Relaxed structures: Pm-3m Sr3SnO(100) on I-4 Hg2GeSe4(001)

5 cells of Sr3SnO(100) on 4 of Hg2GeSe4(001), with [02-1] along [010]; the film is strained by −0.2% and −0.2% in the plane and +0.2% along its normal. The learned potential PET-MAD placed the film on the substrate, for up to three pairs of terminations. DFT then relaxed up to 6 Å on each side of the interface, with the rest of the substrate held and the rest of the film rigid, and the same atoms of each slab alone.

The interface (16 Ge, 32 Hg, 15 O, 64 Se, 15 Sn and 45 Sr atoms), relaxed in r2SCAN+rVV10:
187
Lattice="0 11.4556 0 -11.4556 0 0 0 0 50.4" pbc="T T F"
Hg -2.869 0 7.105
Hg -2.869 5.728 7.105
Se -10.265 1.366 7.23
Se -6.923 4.375 7.226
Se -10.265 7.094 7.23
Se -6.923 10.102 7.226
Se -4.727 1.613 7.355
Se -1.006 4.122 7.358
Se -4.727 7.341 7.355
Se -1.006 9.849 7.358
Hg -8.589 2.868 8.588
Hg -8.589 8.595 8.588
Ge -11.277 0.021 8.794
Ge -11.277 5.749 8.794
Ge -5.908 5.713 8.792
Ge -5.908 11.441 8.792
Hg -2.868 2.866 9.096
Hg -2.868 8.594 9.096
Se -1.426 1.017 10.312
Se -7.272 1.161 10.314
Se -9.914 4.573 10.312
Se -4.305 4.714 10.31
Se -1.426 6.745 10.312
Se -7.272 6.888 10.314
Se -9.914 10.3 10.312
Se -4.305 10.442 10.31
Hg -5.728 2.864 11.646
Hg 0 2.864 11.646
Hg -5.728 8.592 11.646
Hg 0 8.592 11.646
Se -9.679 1.368 12.985
Se -3.952 1.368 12.985
Se -7.504 4.359 12.985
Se -1.776 4.359 12.985
Se -9.679 7.096 12.985
Se -3.952 7.096 12.985
Se -7.504 10.087 12.985
Se -1.776 10.087 12.985
Hg -5.728 0 14.479
Hg 0 0 14.479
Ge -8.592 2.864 14.479
Ge -2.864 2.864 14.479
Hg -5.728 5.728 14.479
Hg 0 5.728 14.479
Ge -8.592 8.592 14.479
Ge -2.864 8.592 14.479
Se -7.096 1.776 15.973
Se -1.368 1.776 15.973
Se -10.087 3.952 15.973
Se -4.359 3.952 15.973
Se -7.096 7.504 15.973
Se -1.368 7.504 15.973
Se -10.087 9.679 15.973
Se -4.359 9.679 15.973
Hg -8.592 0 17.312
Hg -2.864 0 17.312
Hg -8.592 5.728 17.312
Hg -2.864 5.728 17.312
Se -10.368 1.496 18.651
Se -4.64 1.496 18.651
Se -6.815 4.232 18.651
Se -1.088 4.232 18.651
Se -10.368 7.223 18.651
Se -4.64 7.223 18.651
Se -6.815 9.96 18.651
Se -1.088 9.96 18.651
Ge -5.728 0 20.145
Ge 0 0 20.145
Hg -8.592 2.864 20.145
Hg -2.864 2.864 20.145
Ge -5.728 5.728 20.145
Ge 0 5.728 20.145
Hg -8.592 8.592 20.145
Hg -2.864 8.592 20.145
Se -7.223 1.088 21.638
Se -1.496 1.088 21.638
Se -9.96 4.64 21.638
Se -4.232 4.64 21.638
Se -7.223 6.815 21.638
Se -1.496 6.815 21.638
Se -9.96 10.368 21.638
Se -4.232 10.368 21.638
Hg -5.655 2.795 22.901
Hg -0.08 2.94 22.911
Hg -5.652 8.521 22.972
Hg -0.058 8.647 22.974
Se -9.815 1.383 24.24
Se -7.365 4.345 24.243
Se -7.454 10.069 24.236
Se -9.735 7.087 24.253
Se -3.876 1.446 24.372
Se -1.867 4.268 24.403
Se -3.985 7.124 24.519
Se -1.713 10.061 24.519
Hg -5.632 0.007 25.635
Ge -8.586 2.858 25.63
Hg -0.112 5.707 25.671
Ge -8.585 8.58 25.698
Hg -5.664 5.532 25.949
Hg -0.046 0.19 25.966
Ge -2.857 8.599 26.033
Ge -2.857 2.82 26.133
Se -7.427 1.467 27.117
Se -9.732 4.254 27.122
Se -7.116 7.53 27.229
Se -10.032 9.645 27.234
Se -1.737 7.142 27.508
Se -3.974 10.075 27.486
Se -0.593 1.546 28.213
Se -5.05 4.146 28.171
Hg -9.929 6.806 28.289
Hg -7.224 10.37 28.291
Sr -9.659 0.531 29.803
Sr -7.467 5.159 29.757
Sr -1.755 10.785 29.839
Sr -2.833 2.84 29.884
Sr -3.914 6.339 29.864
Sr -6.238 1.764 29.991
Sr -10.881 3.933 30
O -3.992 0.59 30.34
O -8.556 2.851 30.311
O -1.676 5.1 30.345
O -6.214 7.395 30.409
Sr -8.562 8.571 30.441
O -10.913 9.745 30.418
Sr -5.123 9.696 30.443
Sr -0.552 7.445 30.463
Sr -3.908 0.653 32.711
Sr -8.555 2.852 32.669
Sr -1.757 5.027 32.717
Sr -6.219 7.212 32.749
Sn -0.539 1.737 32.771
Sn -5.124 3.951 32.766
Sn -9.704 6.259 32.803
Sn -2.838 8.572 32.762
Sr -10.91 9.93 32.754
Sn -7.419 10.888 32.8
Sr -9.706 0.553 35.322
O -3.979 0.553 35.322
Sr -6.27 1.699 35.322
O -8.561 2.844 35.322
Sr -2.833 2.844 35.322
Sr -10.852 3.99 35.322
Sr -7.415 5.135 35.322
O -1.687 5.135 35.322
Sr -3.979 6.281 35.322
O -6.27 7.426 35.322
Sr -0.542 7.426 35.322
Sr -8.561 8.572 35.322
O -10.852 9.717 35.322
Sr -5.124 9.717 35.322
Sr -1.687 10.863 35.322
Sr -3.979 0.553 37.894
Sn -0.542 1.699 37.894
Sr -8.561 2.844 37.894
Sn -5.124 3.99 37.894
Sr -1.687 5.135 37.894
Sn -9.706 6.281 37.894
Sr -6.27 7.426 37.894
Sn -2.833 8.572 37.894
Sr -10.852 9.717 37.894
Sn -7.415 10.863 37.894
O -3.977 0.549 40.529
Sr -9.703 0.552 40.498
Sr -6.268 1.697 40.498
O -8.559 2.84 40.529
Sr -2.83 2.843 40.498
Sr -10.851 3.989 40.498
Sr -7.412 5.134 40.498
O -1.686 5.131 40.529
Sr -3.977 6.28 40.498
O -6.268 7.422 40.529
Sr -0.538 7.425 40.498
Sr -8.559 8.571 40.498
O -10.85 9.713 40.529
Sr -5.121 9.717 40.498
Sr -1.686 10.862 40.498
Sn -0.542 1.694 42.889
Sn -5.124 3.985 42.889
Sn -9.706 6.276 42.889
Sn -2.833 8.567 42.889
Sn -7.415 10.858 42.889
Sr -3.974 0.551 43.243
Sr -8.557 2.842 43.243
Sr -1.683 5.133 43.243
Sr -6.266 7.425 43.243
Sr -10.848 9.716 43.243

The strained slab of Pm-3m Sr3SnO(100) alone (15 O, 15 Sn and 45 Sr atoms), relaxed in r2SCAN+rVV10:
75
Lattice="0 11.4556 0 -11.4556 0 0 0 0 26.88" pbc="T T F"
Sr -9.705 0.55 6.889
Sr -6.27 1.695 6.891
Sr -2.832 2.841 6.889
Sr -10.852 3.986 6.891
Sr -7.414 5.133 6.889
Sr -3.979 6.277 6.891
Sr -0.541 7.424 6.889
Sr -8.561 8.569 6.891
Sr -5.123 9.715 6.889
Sr -1.688 10.86 6.891
O -3.978 0.549 7.064
O -8.56 2.84 7.064
O -1.687 5.131 7.064
O -6.269 7.422 7.064
O -10.851 9.714 7.064
Sn -0.541 1.697 9.439
Sn -5.123 3.988 9.439
Sn -9.705 6.279 9.439
Sn -2.832 8.57 9.439
Sn -7.414 10.861 9.439
Sr -3.978 0.552 9.498
Sr -8.56 2.843 9.498
Sr -1.686 5.134 9.498
Sr -6.269 7.425 9.498
Sr -10.851 9.716 9.498
Sr -9.705 0.553 12.072
O -3.977 0.553 12.072
Sr -6.268 1.699 12.072
O -8.559 2.845 12.072
Sr -2.831 2.845 12.072
Sr -10.85 3.99 12.072
Sr -7.413 5.136 12.072
O -1.686 5.136 12.072
Sr -3.977 6.281 12.072
O -6.268 7.427 12.072
Sr -0.54 7.427 12.072
Sr -8.559 8.572 12.072
O -10.85 9.718 12.072
Sr -5.122 9.718 12.072
Sr -1.686 10.863 12.072
Sr -3.977 0.553 14.644
Sn -0.54 1.699 14.644
Sr -8.559 2.845 14.644
Sn -5.122 3.99 14.644
Sr -1.686 5.136 14.644
Sn -9.705 6.281 14.644
Sr -6.268 7.427 14.644
Sn -2.831 8.572 14.644
Sr -10.85 9.718 14.644
Sn -7.413 10.863 14.644
Sr -9.701 0.552 17.247
Sr -6.266 1.698 17.247
Sr -2.828 2.844 17.247
Sr -10.849 3.989 17.247
Sr -7.41 5.135 17.247
Sr -3.975 6.28 17.247
Sr -0.537 7.426 17.247
Sr -8.558 8.571 17.247
Sr -5.119 9.717 17.247
Sr -1.684 10.862 17.247
O -3.975 0.549 17.279
O -8.557 2.84 17.279
O -1.684 5.132 17.279
O -6.266 7.423 17.279
O -10.848 9.714 17.279
Sn -0.54 1.694 19.639
Sn -5.122 3.985 19.639
Sn -9.704 6.277 19.639
Sn -2.831 8.568 19.639
Sn -7.413 10.859 19.639
Sr -3.973 0.552 19.993
Sr -8.555 2.843 19.993
Sr -1.682 5.134 19.993
Sr -6.264 7.425 19.993
Sr -10.846 9.716 19.993

The interface (16 Ge, 32 Hg, 15 O, 64 Se, 15 Sn and 45 Sr atoms), relaxed in r2SCAN+rVV10:
187
Lattice="0 11.4556 0 -11.4556 0 0 0 0 50.4" pbc="T T F"
Hg -2.869 0 7.192
Hg -2.869 5.728 7.192
Se -10.265 1.366 7.317
Se -6.923 4.375 7.312
Se -10.265 7.094 7.317
Se -6.923 10.102 7.312
Se -4.727 1.613 7.441
Se -1.006 4.122 7.444
Se -4.727 7.341 7.441
Se -1.006 9.849 7.444
Hg -8.589 2.868 8.675
Hg -8.589 8.595 8.675
Ge -11.277 0.021 8.88
Ge -11.277 5.749 8.88
Ge -5.908 5.713 8.878
Ge -5.908 11.441 8.878
Hg -2.868 2.866 9.182
Hg -2.868 8.594 9.182
Se -1.426 1.017 10.398
Se -7.272 1.161 10.401
Se -9.914 4.573 10.399
Se -4.305 4.714 10.397
Se -1.426 6.745 10.398
Se -7.272 6.888 10.401
Se -9.914 10.3 10.399
Se -4.305 10.442 10.397
Hg -5.728 2.864 11.732
Hg 0 2.864 11.732
Hg -5.728 8.592 11.732
Hg 0 8.592 11.732
Se -9.679 1.368 13.072
Se -3.952 1.368 13.072
Se -7.504 4.359 13.072
Se -1.776 4.359 13.072
Se -9.679 7.096 13.072
Se -3.952 7.096 13.072
Se -7.504 10.087 13.072
Se -1.776 10.087 13.072
Hg -5.728 0 14.565
Hg 0 0 14.565
Ge -8.592 2.864 14.565
Ge -2.864 2.864 14.565
Hg -5.728 5.728 14.565
Hg 0 5.728 14.565
Ge -8.592 8.592 14.565
Ge -2.864 8.592 14.565
Se -7.096 1.776 16.059
Se -1.368 1.776 16.059
Se -10.087 3.952 16.059
Se -4.359 3.952 16.059
Se -7.096 7.504 16.059
Se -1.368 7.504 16.059
Se -10.087 9.679 16.059
Se -4.359 9.679 16.059
Hg -8.592 0 17.398
Hg -2.864 0 17.398
Hg -8.592 5.728 17.398
Hg -2.864 5.728 17.398
Se -10.368 1.496 18.737
Se -4.64 1.496 18.737
Se -6.815 4.232 18.737
Se -1.088 4.232 18.737
Se -10.368 7.223 18.737
Se -4.64 7.223 18.737
Se -6.815 9.96 18.737
Se -1.088 9.96 18.737
Ge -5.728 0 20.231
Ge 0 0 20.231
Hg -8.592 2.864 20.231
Hg -2.864 2.864 20.231
Ge -5.728 5.728 20.231
Ge 0 5.728 20.231
Hg -8.592 8.592 20.231
Hg -2.864 8.592 20.231
Se -7.223 1.088 21.725
Se -1.496 1.088 21.725
Se -9.96 4.64 21.725
Se -4.232 4.64 21.725
Se -7.223 6.815 21.725
Se -1.496 6.815 21.725
Se -9.96 10.368 21.725
Se -4.232 10.368 21.725
Hg -5.48 2.615 22.975
Hg -5.645 8.537 23.046
Hg -0.062 8.644 23.026
Hg -0.16 3.001 23.085
Se -7.506 4.055 24.199
Se -3.71 7.146 24.313
Se -9.646 7.163 24.35
Se -7.346 10.19 24.298
Se -9.95 1.333 24.4
Se -3.871 1.375 24.597
Se -1.842 4.331 24.711
Se -1.639 9.995 24.659
Hg -5.608 5.551 24.998
Hg -11.329 5.681 25.737
Ge -8.484 8.708 25.735
Ge -8.659 2.702 25.807
Hg -5.366 11.132 25.967
Hg -0.154 0.122 26.182
Ge -2.996 8.671 26.21
Ge -2.76 2.677 26.411
Se -6.648 7.52 26.683
Se -7.31 1.321 27.126
Se -9.83 9.719 27.35
Se -9.59 4.23 27.357
Se -4.508 4.048 27.92
Se -1.522 7.084 27.986
Se -0.826 1.542 28.325
Se -4.675 10.019 28.311
Hg -7.889 6.349 28.541
Sr -4.483 6.948 29.049
Hg -8.471 0.064 29.329
Sr -7.046 2.995 29.519
Sr -0.471 4.476 29.468
Sr -2.74 0.01 30.066
Sr -9.85 8.772 30.2
Sn -10.786 1.084 30.519
Sn -3.79 3.486 30.506
Sn -6.232 10.263 30.476
Sn -1.654 8.034 30.568
Sn -8.753 5.61 30.873
Sr -8.461 11.442 32.729
Sr -5.09 1.176 32.821
Sr -1.598 2.297 32.847
Sr -2.806 5.709 32.812
Sr -3.99 9.108 32.816
Sr -9.657 3.346 32.891
Sr -6.203 4.593 32.871
Sr -7.332 7.955 32.854
O -9.657 9.132 32.882
Sr -0.491 10.275 32.904
O -2.779 11.428 32.876
O -7.354 2.263 33.031
Sr -10.872 6.773 32.988
O -0.503 4.522 33.073
O -5.078 6.856 33.089
Sn -10.805 1.109 35.445
Sr -7.368 2.255 35.445
Sn -3.931 3.401 35.445
Sr -0.494 4.546 35.445
Sn -8.513 5.692 35.445
Sr -5.077 6.837 35.445
Sn -1.64 7.983 35.445
Sr -9.659 9.128 35.445
Sn -6.222 10.274 35.445
Sr -2.786 11.419 35.445
Sr -5.077 1.109 38.017
O -7.368 2.255 38.017
Sr -1.64 2.255 38.017
Sr -9.659 3.401 38.017
Sr -6.222 4.546 38.017
O -0.494 4.546 38.017
Sr -2.786 5.692 38.017
Sr -10.805 6.837 38.017
O -5.077 6.837 38.017
Sr -7.368 7.983 38.017
O -9.659 9.128 38.017
Sr -3.931 9.128 38.017
Sr -0.494 10.274 38.017
Sr -8.513 11.419 38.017
O -2.786 11.419 38.017
Sr -7.367 2.252 40.596
Sr -0.494 4.543 40.596
Sr -5.076 6.834 40.596
Sr -9.658 9.125 40.596
Sr -2.785 11.416 40.596
Sn -10.808 1.107 40.695
Sn -3.935 3.398 40.695
Sn -8.517 5.689 40.695
Sn -1.644 7.98 40.695
Sn -6.226 10.271 40.695
O -7.369 2.246 43.028
O -0.496 4.537 43.028
O -5.078 6.829 43.028
O -9.66 9.12 43.028
O -2.787 11.411 43.028
Sr -5.074 1.101 43.198
Sr -1.633 2.248 43.202
Sr -9.656 3.392 43.198
Sr -6.215 4.54 43.202
Sr -2.783 5.683 43.198
Sr -10.797 6.831 43.202
Sr -7.365 7.974 43.198
Sr -3.924 9.122 43.202
Sr -0.491 10.265 43.198
Sr -8.506 11.413 43.202

The strained slab of Pm-3m Sr3SnO(100) alone (15 O, 15 Sn and 45 Sr atoms), relaxed in r2SCAN+rVV10:
75
Lattice="0 11.4556 0 -11.4556 0 0 0 0 26.88" pbc="T T F"
Sr -7.303 2.213 6.926
Sr -0.429 4.505 6.928
Sr -5.011 6.795 6.923
Sr -9.594 9.086 6.92
Sr -2.721 11.377 6.929
Sn -10.739 1.068 7.332
Sn -3.867 3.36 7.332
Sn -8.448 5.651 7.331
Sn -1.574 7.942 7.332
Sn -6.158 10.232 7.331
Sr -5.013 1.068 9.649
Sr -1.575 2.213 9.646
Sr -9.593 3.36 9.649
Sr -6.157 4.505 9.647
Sr -2.72 5.651 9.649
Sr -10.739 6.797 9.648
Sr -7.303 7.941 9.649
Sr -3.867 9.086 9.648
Sr -0.428 10.233 9.649
Sr -8.449 11.377 9.647
O -7.302 2.213 9.668
O -0.429 4.505 9.667
O -5.011 6.796 9.67
O -9.594 9.087 9.672
O -2.72 11.378 9.666
Sn -10.738 1.068 12.245
Sr -7.302 2.213 12.245
Sn -3.865 3.359 12.245
Sr -0.428 4.504 12.245
Sn -8.447 5.65 12.245
Sr -5.011 6.796 12.245
Sn -1.574 7.941 12.245
Sr -9.593 9.087 12.245
Sn -6.156 10.232 12.245
Sr -2.72 11.378 12.245
Sr -5.011 1.068 14.817
O -7.302 2.213 14.817
Sr -1.574 2.213 14.817
Sr -9.593 3.359 14.817
Sr -6.156 4.504 14.817
O -0.428 4.504 14.817
Sr -2.72 5.65 14.817
Sr -10.738 6.796 14.817
O -5.011 6.796 14.817
Sr -7.302 7.941 14.817
O -9.593 9.087 14.817
Sr -3.865 9.087 14.817
Sr -0.428 10.232 14.817
Sr -8.447 11.378 14.817
O -2.72 11.378 14.817
Sr -7.301 2.21 17.395
Sr -0.428 4.501 17.395
Sr -5.01 6.792 17.395
Sr -9.592 9.084 17.395
Sr -2.719 11.375 17.395
Sn -10.742 1.065 17.494
Sn -3.869 3.357 17.494
Sn -8.451 5.648 17.494
Sn -1.578 7.939 17.494
Sn -6.16 10.23 17.494
O -7.303 2.205 19.828
O -0.429 4.496 19.828
O -5.012 6.787 19.828
O -9.594 9.078 19.828
O -2.721 11.369 19.828
Sr -5.007 1.059 19.997
Sr -1.567 2.207 20.001
Sr -9.59 3.35 19.997
Sr -6.149 4.498 20.001
Sr -2.716 5.641 19.997
Sr -10.731 6.789 20.001
Sr -7.299 7.932 19.997
Sr -3.858 9.08 20.001
Sr -0.425 10.224 19.997
Sr -8.44 11.371 20.001
